Relaxed surfaces of La6Rh3Pd (P21/m)

Miller indices refer to the conventional cell with roughly a = 11.8 Å, b = 4.1 Å, c = 11.9 Å, beta = 110.6°. A slab's termination, or an adsorbate's site, needn't be the most stable one. Unless it was free, the lattice is the bulk crystal's, which may come from another functional.

A (10-3) slab (36 La, 6 Pd and 18 Rh atoms), relaxed in PBEsol with the first 32 atoms held:
60
Lattice="4.1282 0 0 0 33.3595 0 0 0 30.2825" pbc="T T F"
Rh 3.096 22.218 12.339
Rh 1.032 17.543 12.456
La 3.096 19.381 12.638
Pd 1.032 13.236 12.836
Pd 3.096 8.946 12.902
Rh 1.032 25.901 12.871
Rh 3.096 29.64 12.866
La 1.032 2.801 13.099
Rh 3.096 4.638 13.282
Rh 1.032 33.323 13.398
La 1.032 6.629 13.671
La 1.032 23.292 13.884
La 1.032 10.529 14.388
La 3.096 27.132 14.395
La 1.032 30.665 14.589
La 3.096 13.698 15.182
La 3.096 0.475 15.383
La 1.032 17.231 15.375
La 3.096 21.072 15.887
La 3.096 4.375 16.1
Rh 3.096 11.041 16.373
Rh 1.032 6.366 16.489
La 3.096 8.203 16.672
Pd 1.032 2.058 16.869
Rh 1.032 14.723 16.905
Rh 3.096 18.463 16.9
Pd 3.096 31.128 16.935
La 1.032 24.983 17.133
Rh 3.096 26.82 17.315
Rh 1.032 22.145 17.431
La 1.032 28.811 17.704
La 1.032 12.114 17.917
La 3.096 10.273 7.824
Rh 3.096 7.98 8.644
La 1.032 13.931 9.051
Rh 3.096 15.704 9.356
Rh 1.032 11.295 9.515
La 1.032 17.731 9.603
Pd 3.096 19.857 9.779
La 1.032 8.433 10.417
La 1.032 21.759 10.364
La 3.096 24.96 11.295
La 3.096 11.615 11.421
La 1.032 28.521 11.455
La 3.096 32.351 11.839
La 3.096 15.528 12.063
La 3.096 15.864 18.327
La 1.032 32.658 18.405
La 1.032 19.41 18.477
La 3.096 2.438 19.153
La 1.032 5.746 19.203
La 3.096 22.609 19.407
Pd 1.032 24.511 19.993
La 3.096 26.636 20.184
Rh 1.032 28.665 20.442
Rh 3.096 33.232 20.365
La 3.096 30.409 20.776
Rh 1.032 3.501 20.936
La 1.032 0.787 21.974
La 3.096 4.375 22.407
